Relaxed structures: amorphous Hf77Al12La11 oxynitride with 24% N

A learned potential made each cell by melting and quenching, and DFT then relaxed it at 0 K.

A cell of the glass, with its volume free (Al5Hf28La4N15O47), relaxed in r2SCAN+rVV10:
99
Lattice="10.8645 0 0 0 10.8645 0 0 0 10.8645" pbc="T T T"
O 7.73 5.978 0.061
O 3.028 7.161 0.079
Hf 5.665 1.127 0.267
N 9.156 8.174 0.564
Hf 0.791 3.251 0.733
Hf 8.688 1.678 0.882
O 1.701 5.064 0.883
N 6.082 8.396 0.881
O 2.051 9.946 0.938
Hf 0.006 9.224 1.066
N 7.153 0.124 1.294
Al 2.195 6.589 1.571
O 10.069 0.157 1.719
Hf 2.824 0.91 1.736
O 4.611 2.1 1.665
N 7.308 3.097 1.945
Hf 7.842 6.839 1.908
O 9.976 2.725 2.237
N 0.862 7.695 2.2
N 1.667 2.493 2.466
Hf 6.128 9.538 2.629
N 9.312 5.684 2.676
Al 5.657 3.118 2.762
O 4.365 10.632 2.772
O 3.33 6.67 2.855
O 4.379 4.303 3.069
O 6.476 5.938 3.066
O 1.632 0.018 3.188
O 7.934 8.534 3.198
Hf 8.578 3.889 3.317
Al 10.793 6.501 3.277
Hf 0.072 1.186 3.364
La 2.784 8.917 3.415
Hf 2.624 3.785 3.852
O 5.038 8.322 3.901
O 0.997 5.17 3.952
Hf 4.809 6.25 4.106
O 6.86 10.684 4.285
O 5.956 2.613 4.466
O 8.77 2.251 4.807
N 10.16 10.489 4.789
O 10.68 7.299 4.902
Hf 8.322 9.574 4.854
O 3.168 2.188 4.951
La 4.825 0.57 5.088
O 0.558 2.047 5.142
O 7.919 4.69 5.175
N 3.212 5.116 5.37
O 2.25 7.922 5.647
Hf 1.402 6.02 5.815
O 2.448 10.431 5.78
Hf 0.65 9.34 5.865
Hf 7.107 3.087 6.07
O 4.868 6.837 6.187
O 7.591 8.238 6.157
Hf 9.863 1.406 6.321
La 8.921 6.335 6.502
Hf 2.038 1.582 6.565
O 0.059 5.083 6.994
O 4.994 9.829 6.964
O 6.081 1.416 7.109
O 8.536 10.656 7.108
Hf 4.146 5.086 7.224
Hf 3.686 8.243 7.16
O 2.961 3.35 7.31
O 6.038 4.353 7.3
O 10.576 8.234 7.253
O 0.363 10.771 7.335
O 0.387 2.338 7.619
N 8.628 2.671 7.568
O 2.533 6.429 7.756
Hf 6.604 8.807 7.852
Al 4.927 0.546 8.246
N 3.108 0.878 8.237
Hf 10.222 3.819 8.543
Hf 9.927 9.674 8.528
Hf 7.72 1.088 8.602
O 8.746 5.365 8.701
N 5.272 7.584 8.702
O 8.343 8.22 8.912
O 3.015 9.01 8.906
Hf 3.074 2.808 9.246
N 6.261 10.415 9.255
O 3.931 4.736 9.352
O 4.99 2.152 9.47
O 1.272 4.012 9.501
La 6.571 4.476 9.698
Hf 1.888 5.94 9.669
O 0.022 6.49 9.798
Hf 2.185 10.649 9.817
N 8.975 0.125 9.895
O 0.474 9.532 9.927
Al 9.102 6.769 10.007
O 7.288 2.219 10.267
Hf 4.52 8.482 10.383
O 9.907 2.986 10.488
N 2.007 1.729 10.755
Hf 7.692 9.519 10.797
O 4.131 10.669 10.801

A cell of the glass, with its volume free (Al4Hf28La4N14O47), relaxed in r2SCAN+rVV10:
97
Lattice="10.7399 0 0 0 10.7399 0 0 0 10.7399" pbc="T T T"
Hf 0.494 8.376 0.193
Hf 7.476 10.021 0.158
Al 2.748 10.355 0.228
La 9.525 2.38 0.316
Hf 5.427 2.345 0.431
O 1.954 3.753 0.379
Al 7.785 7.141 0.387
O 9.94 4.762 0.597
O 4.196 6.947 0.622
O 1.252 6.448 0.723
O 0.93 10.444 0.653
O 6.585 5.808 0.82
O 6.209 0.624 1.103
O 3.28 1.306 1.159
Hf 3.101 5.35 1.168
N 6.728 8.462 1.3
O 3.912 9.578 1.461
O 8.681 6.753 1.871
N 8.616 10.556 1.905
Hf 2.067 2.655 2.223
Hf 10.555 6.033 2.23
N 10.605 8.383 2.255
O 5.971 2.935 2.37
Hf 4.94 7.876 2.352
O 0.205 1.865 2.515
O 8.506 2.79 2.463
Hf 10.683 10.48 2.478
O 1.299 4.579 2.62
O 3.65 3.93 2.655
Hf 7.232 1.223 2.872
La 7.229 4.965 2.883
Hf 8.275 8.57 2.877
O 3.536 6.38 2.966
Hf 3.694 0.03 3.103
O 9.464 4.863 3.643
O 1.68 10.145 3.62
O 6.544 7.333 3.667
N 5.399 0.973 3.923
N 2.781 1.765 3.968
O 4.231 8.98 3.964
Hf 9.803 2.821 4.122
Hf 4.733 2.976 4.136
O 0.667 6.541 4.099
Hf 2.314 5.214 4.36
O 9.781 9.975 4.359
O 9.081 7.527 4.487
O 8.282 1.518 4.598
Hf 0.356 8.496 4.671
O 7.164 9.816 4.698
N 6.194 4.189 5.043
O 0.665 4.078 5.209
O 3.517 4.034 5.442
Al 5.754 0.075 5.454
O 10.73 1.447 5.468
Hf 1.957 0.794 5.629
Hf 9.991 5.692 5.584
Hf 7.314 7.893 5.691
N 2.681 6.653 5.839
O 9.054 3.733 5.91
Hf 3.543 8.613 5.903
O 1.57 9.498 6.006
Hf 8.67 0.141 6.122
N 4.001 10.67 6.232
Al 7.494 4.418 6.308
O 5.378 7.828 6.295
O 10.696 7.481 6.485
N 8.06 6.171 6.569
La 4.778 5.515 6.656
N 6.648 0.584 6.988
O 1.867 2.145 7.123
N 8.462 8.969 7.077
Hf 10.705 3.012 7.182
O 9.094 1.659 7.461
N 10.68 5.207 7.635
Hf 1.59 6.78 7.613
O 6.852 3.965 7.903
O 3.172 8.176 7.941
Hf 9.126 7.351 8.114
Hf 4.797 0.075 8.217
Hf 7.243 1.954 8.41
O 2.377 5.439 8.924
O 5.151 6.284 8.867
N 5.218 1.818 9.136
La 2.755 2.628 9.206
N 0.238 2.999 9.241
O 0.22 7.359 9.168
O 3.076 0.237 9.336
O 5.594 9.39 9.445
O 7.94 6.345 9.501
Hf 4.23 7.916 9.618
Hf 0.474 4.962 9.746
O 8.181 0.818 9.794
Hf 6.387 4.993 9.778
O 7.167 3.158 10.44
O 8.972 8.53 10.413
O 2.403 8.658 10.375
O 4.552 4.176 10.72

A cell of the glass, with its volume free (Al4Hf30La4N16O48), relaxed in r2SCAN+rVV10:
102
Lattice="10.9533 0 0 0 10.9533 0 0 0 10.9533" pbc="T T T"
Hf 0.247 3.617 -0.001
N 6.936 7.307 0.033
O 5.756 10.465 0.035
Hf 2.257 1.211 0.129
O 2.946 10.26 0.06
O 9.59 2.171 0.21
O 6.781 2.331 0.191
O 1.763 5.096 0.233
N 4.008 2.311 0.363
Al 8.222 3.144 0.696
N 3.736 7.865 0.838
Hf 8.63 6.388 0.913
Hf 7.355 9.318 0.945
Hf 3.246 4.018 1.319
Hf 5.618 1.097 1.379
O 10.226 4.907 1.423
Hf 5.366 6.756 1.381
O 1.008 8.592 1.365
N 1.439 2.889 1.532
N 9.158 8.287 1.684
O 1.661 0.311 1.948
Hf 2.923 9.477 1.95
O 7.521 0.132 1.959
O 5.05 4.754 2.347
O 6.104 8.52 2.293
O 8.293 3.324 2.443
O 7.253 5.945 2.376
N 4.296 0.068 2.572
Hf 0.494 4.455 3.042
O 2.287 5.359 3.024
Hf 2.159 1.727 3.317
O 6.137 2.087 3.332
O 3.449 3.199 3.274
Hf 6.797 4.195 3.412
La 0.028 8.168 3.418
La 9.065 1.132 3.483
O 4.614 6.827 3.665
Al 3.912 5.047 3.814
N 2.335 8.969 3.98
N 0.484 2.697 4.17
O 10.578 5.809 4.237
La 7.063 7.819 4.16
Hf 5.096 0.593 4.37
N 10.75 10.524 4.581
N 7.639 5.377 4.922
N 3.202 0.896 5.088
Hf 3.849 8.089 5.085
O 5.458 9.633 5.135
O 9.246 8.047 5.217
O 8.942 2.423 5.423
N 4.675 4.576 5.42
Hf 1.709 10.336 5.453
O 7.895 10.924 5.629
Hf 9.409 6.108 5.899
Hf 10.92 2.587 6.141
O 2.839 6.714 6.196
O 5.742 1.342 6.292
O 5.584 7.367 6.304
Hf 9.65 9.951 6.266
Hf 6.324 5.329 6.472
O 3.034 9.233 6.63
O 1.43 3.998 6.723
O 1.499 1.303 6.794
Hf 7.729 1.844 6.946
O 9.941 4.32 6.938
Hf 3.305 4.788 6.967
O 0.107 6.676 7.085
Hf 6.452 10.011 7.1
Hf 3.68 1.277 7.17
N 0.559 9.559 7.187
O 6.895 3.696 7.509
O 8.263 9.048 7.468
N 9.866 0.863 7.599
N 7.98 6.223 7.698
Hf 1.707 7.863 7.657
Al 0.56 5.115 7.846
O 3.88 3.062 7.967
Al 4.964 7.366 8.011
O 4.837 10.826 8.022
O 4.896 5.604 8.124
Hf 0.776 0.276 8.406
O 7.308 0.429 8.38
O 2.12 5.771 8.514
Hf 8.694 4.549 8.679
N 5.98 8.662 8.703
O 8.492 2.579 8.822
O 2.758 0.43 8.939
O 3.506 7.935 8.872
Hf 7.864 7.85 9.058
O 10.627 4.691 9.31
Hf 8.97 0.754 9.577
La 5.439 3.638 9.681
O 1.107 7.997 9.681
Hf 4.366 9.794 9.659
O 1.005 2.153 9.764
O 9.543 7.14 10.145
O 8.556 9.669 10.203
O 10.826 10.704 10.166
Hf 2.623 6.757 10.474
O 8.043 4.625 10.646
O 4.325 5.371 10.925
Hf 10.562 8.776 10.893

A cell of the glass, with its volume free (Al5Hf28La4N15O47), relaxed in r2SCAN+rVV10:
99
Lattice="10.7915 0 0 0 10.7915 0 0 0 10.7915" pbc="T T T"
O 3.178 7.997 0.02
N 8.512 1.286 0.187
Hf 6.486 0.922 0.256
Al 9.95 7.753 0.344
O 1.654 4.228 0.604
O 4.258 5.199 0.688
O 0.54 1.228 0.807
O 2.461 10.363 0.753
O 5.961 2.816 0.901
N 9.588 3.98 1.042
O 0.261 9.008 1.188
O 5.8 7.76 1.421
N 3.277 2.515 1.602
Al 7.595 7.382 1.625
Hf 9.731 2.031 1.793
N 7.13 5.519 1.785
N 9.473 7.051 2.069
Hf 2.186 8.415 2.084
N 6.142 0.488 2.236
Hf 2.021 1.075 2.215
Hf 5.175 5.925 2.353
Hf 5.029 2.427 2.673
Hf 8.985 5.161 2.678
O 3.145 6.69 2.681
O 9.379 0.165 2.762
O 3.807 9.342 2.759
Hf 5.812 9.261 2.8
La 2.069 4.554 2.87
Hf 9.849 8.941 3.042
O 0.693 2.302 3.199
N 7.72 8.668 3.238
O 0.847 7.684 3.445
O 1.619 10.196 3.399
N 8.737 2.737 3.592
Hf 7.64 0.896 3.721
N 4.499 4.371 3.725
O 5.461 7.256 3.938
O 3.556 1.441 4.01
O 10.712 4.799 4.077
N 6.168 2.184 4.536
N 8.05 5.63 4.576
Hf 3.328 10.265 4.566
O 5.404 10.028 4.743
O 9.838 8.567 4.994
Hf 10.712 2.718 5.088
Hf 7.62 3.729 5.128
Hf 0.034 6.608 5.053
Hf 7.227 7.424 5.109
Hf 4.024 6.481 5.256
O 8.222 0.306 5.493
O 3.24 8.387 5.524
Hf 4.498 3.038 5.566
O 1.871 5.954 5.562
O 10.687 0.975 6.219
N 1.644 3.043 6.158
O 9.25 3.579 6.346
O 2.525 10.776 6.346
N 5.695 6.911 6.455
Hf 9.576 9.918 6.525
N 3.995 4.801 6.56
O 7.726 8.765 6.589
La 6.288 0.002 6.728
O 6.282 3.643 6.651
N 9.815 6.576 6.868
O 4.417 1.667 7.119
O 0.539 9.022 7.217
Hf 2.168 4.728 7.438
Hf 2.634 8.961 7.351
Hf 1.593 1.41 7.473
Al 9.284 4.879 7.638
Hf 5.656 5.322 7.71
O 2.159 7.089 7.918
O 8.495 10.517 8.143
O 4.494 9.304 8.231
O 0.271 4.958 8.261
O 7.676 5.475 8.303
Hf 0.207 7.248 8.349
Al 5.135 2.14 8.629
O 6.798 1.62 8.817
O 2.246 2.848 8.848
La 6.999 8.161 8.847
O 0.077 1.008 8.923
Hf 8.875 1.523 9.04
O 2.228 10.344 8.968
O 9.23 3.544 9.08
O 5.099 3.769 9.212
O 2.896 5.231 9.345
O 5.384 6.552 9.384
O 10.406 8.798 9.634
O 4.437 1.227 10.01
Hf 3.964 9.901 10.118
Al 3.837 6.44 10.225
Hf 0.074 4.397 10.283
O 10.659 6.374 10.281
Hf 0.704 10.402 10.326
O 5.955 9.858 10.42
Hf 3.405 3.478 10.513
La 7.262 4.392 10.539
O 8.188 7.808 10.772

A cell of the glass, with its volume free (Al5Hf29La4N15O49), relaxed in r2SCAN+rVV10:
102
Lattice="11.0044 0 0 0 11.0044 0 0 0 11.0044" pbc="T T T"
N 3.639 6.776 0.224
Hf 6.203 0.135 0.429
O 4.53 9.946 0.509
N 1.72 10.489 0.453
Al 2.85 0.943 0.576
Hf 5.2 3.378 0.717
O 0.919 5.181 0.784
O 9.526 1.005 0.917
O 6.227 5.25 1.038
O 3.394 4.193 1.071
Al 4.468 8.268 1.153
O 4.484 1.392 1.321
O 8.799 3.403 1.321
N 7.613 9.626 1.253
Hf 9.586 10.02 1.325
O 1.681 2.072 1.411
Hf 2.509 5.867 1.994
N 10.911 8.49 1.977
O 9.091 6.173 2.114
Hf 1.645 9.486 2.22
O 6.999 0.819 2.396
Hf 7.631 4.823 2.385
O 5.752 8.146 2.419
O 6.161 3.241 2.478
N 3.071 8.045 2.474
Hf 8.825 1.924 2.705
Al 1.549 1.67 3.129
Hf 6.958 9.566 3.236
Hf 5.156 1.543 3.346
Hf 10.354 7.162 3.422
O 9.318 10.965 3.359
N 0.735 5.644 3.505
N 10.83 2.261 3.749
N 1.3 10.868 3.736
O 3.174 2.087 3.768
N 3.497 5.679 3.799
O 8.631 8.387 3.812
Hf 4.487 7.482 3.902
N 5.278 10.625 3.942
O 8.453 3.585 4.064
O 6.938 5.748 4.119
Al 10.677 0.473 4.431
Hf 10.562 4.073 4.783
O 5.671 2.644 4.985
Hf 1.983 6.34 5.109
O 0.532 7.911 5.14
N 6.135 8.34 5.117
O 9.618 6.003 5.293
Hf 7.846 7.304 5.299
Hf 6.678 4.258 5.524
La 3.487 3.321 5.726
N 3.448 7.857 5.676
O 1.379 4.521 5.815
Hf 5.561 10.305 5.948
O 4.933 5.123 6.11
La 1.941 9.833 6.117
O 10.705 0.392 6.205
O 7.252 0.129 6.317
O 3.832 0.215 6.575
O 10.468 3.26 6.703
Hf 5.099 7.121 6.805
O 8.81 8.217 6.831
O 7.044 6.224 6.879
Hf 10.623 7.395 6.983
O 7.486 3.795 7.283
O 1.557 6.485 7.352
O 1.99 2.627 7.538
O 5.687 9.034 7.578
O 4.907 2.547 7.676
Hf 0.212 1.57 7.839
O 0.208 9.059 7.792
Hf 0.759 4.525 7.887
La 8.606 10.336 7.954
O 1.737 0.201 8.234
Hf 3.514 1.282 8.348
N 10.165 5.846 8.34
Hf 8.216 5.478 8.418
N 4.542 6.956 8.698
O 8.269 1.575 8.834
Hf 6.579 2.739 8.781
O 2.87 9.038 9.014
O 10.464 0.321 9.285
O 2.167 4.866 9.346
O 4.868 0.285 9.399
Hf 2.578 6.905 9.385
Hf 4.871 9.221 9.374
N 0.048 3.074 9.552
Hf 0.96 9.81 9.628
O 8.166 4.018 9.757
O 5.441 4.17 9.798
O 6.973 10.007 9.78
O 7.763 6.853 9.872
O 3.018 2.076 10.204
O 0.943 7.796 10.161
Hf 9.286 2.389 10.38
Hf 5.441 6.15 10.355
O 9.455 8.953 10.534
Al 7.629 8.575 10.674
O 6.572 2.023 10.787
Hf 1.653 3.552 10.885
O 5.88 8.058 10.853
La 10.211 6.58 10.98

A cell of the glass, with its volume free (Al4Hf28La5N15O47), relaxed in r2SCAN+rVV10:
99
Lattice="10.9744 0 0 0 10.9744 0 0 0 10.9744" pbc="T T T"
O 9.004 4.627 0.13
O 10.565 2.038 0.16
O 6.39 5.065 0.191
O 7.607 7.328 0.393
N 5.791 2.222 0.55
O 1.314 6.007 0.632
O 4.789 7.019 0.597
O 2.449 2.294 0.748
Hf 7.454 3.384 1.003
O 9.847 8.962 0.963
Hf 7.866 9.203 1.087
O 2.968 9.378 1.245
La 10.158 6.552 1.33
O 6.105 10.228 1.282
N 0.504 0.041 1.751
Hf 0.774 2.137 1.759
Hf 6.344 6.383 1.945
La 2.81 7.18 2.093
Hf 5.8 1 2.336
O 7.829 2.048 2.622
O 0.477 8.154 2.649
Al 10.464 9.695 2.6
O 3.889 0.724 2.726
O 0.125 3.796 2.69
O 7.257 4.714 2.662
Hf 2.253 10.484 2.805
O 8.618 10.171 2.889
N 7.748 7.586 3.056
O 4.772 6.155 3.201
O 5.259 2.783 3.426
O 1.58 1.523 3.589
O 10.453 6.179 3.809
O 2.542 8.778 3.873
O 5.171 8.989 4.042
O 6.515 0.285 4.139
O 2.818 4.031 4.098
Hf 8.64 0.886 4.245
Hf 7.058 9.161 4.283
Hf 3.497 2.123 4.358
Hf 0.814 4.627 4.361
O 1.976 6.329 4.422
N 0.012 10.067 4.44
Hf 6.773 3.649 4.464
Hf 8.719 6.543 4.752
Hf 0.645 8.029 4.803
Hf 3.941 5.587 4.995
O 2.882 0.079 5.056
O 10.226 1.914 5.073
O 8.523 4.642 5.126
Hf 3.78 9.175 5.447
Hf 0.854 0.72 5.455
N 7.714 2.211 5.614
O 8.105 10.401 5.699
N 5.823 4.901 5.813
O 7.24 7.718 5.811
N 4.803 2.052 6.037
N 2.096 2.308 6.135
N 4.376 7.32 6.17
N 10 7.352 6.2
N 0.171 4.487 6.366
Hf 6.451 0.773 6.516
Hf 9.356 3.27 6.549
N 1.87 8.384 6.482
O 4.742 10.413 6.803
N 3.337 4.997 7.005
Hf 6.007 6.613 7.146
Hf 3.369 0.999 7.254
O 1.51 0.103 7.409
Hf 5.045 3.621 7.429
Hf 1.849 3.736 7.533
Hf 2.962 7.083 7.731
La 8.647 9.062 7.672
Hf 10.502 6.072 7.75
Al 1.312 9.41 7.892
O 9.945 2.039 8.052
O 6.347 2.158 8.192
N 8.975 4.651 8.19
O 7.03 10.704 8.18
N 3.46 2.629 8.513
O 7.272 7.401 8.517
O 10.708 9.451 8.588
O 6.013 5.059 8.688
O 1.433 6.082 8.672
O 4.608 7.084 8.931
O 2.543 8.827 9.018
O 0.852 3.831 9.485
O 9.731 6.839 9.495
Hf 9.849 3.216 9.655
Hf 7.97 5.863 9.662
O 4.607 0.539 9.826
Hf 6.725 0.94 9.792
Al 1.811 5.143 10.203
Al 4.968 5.777 10.188
O 8.112 2.318 10.33
O 3.556 4.682 10.38
La 4.34 9.212 10.406
Hf 3.952 2.448 10.528
O 8.156 10.475 10.509
La 10.554 10.74 10.509
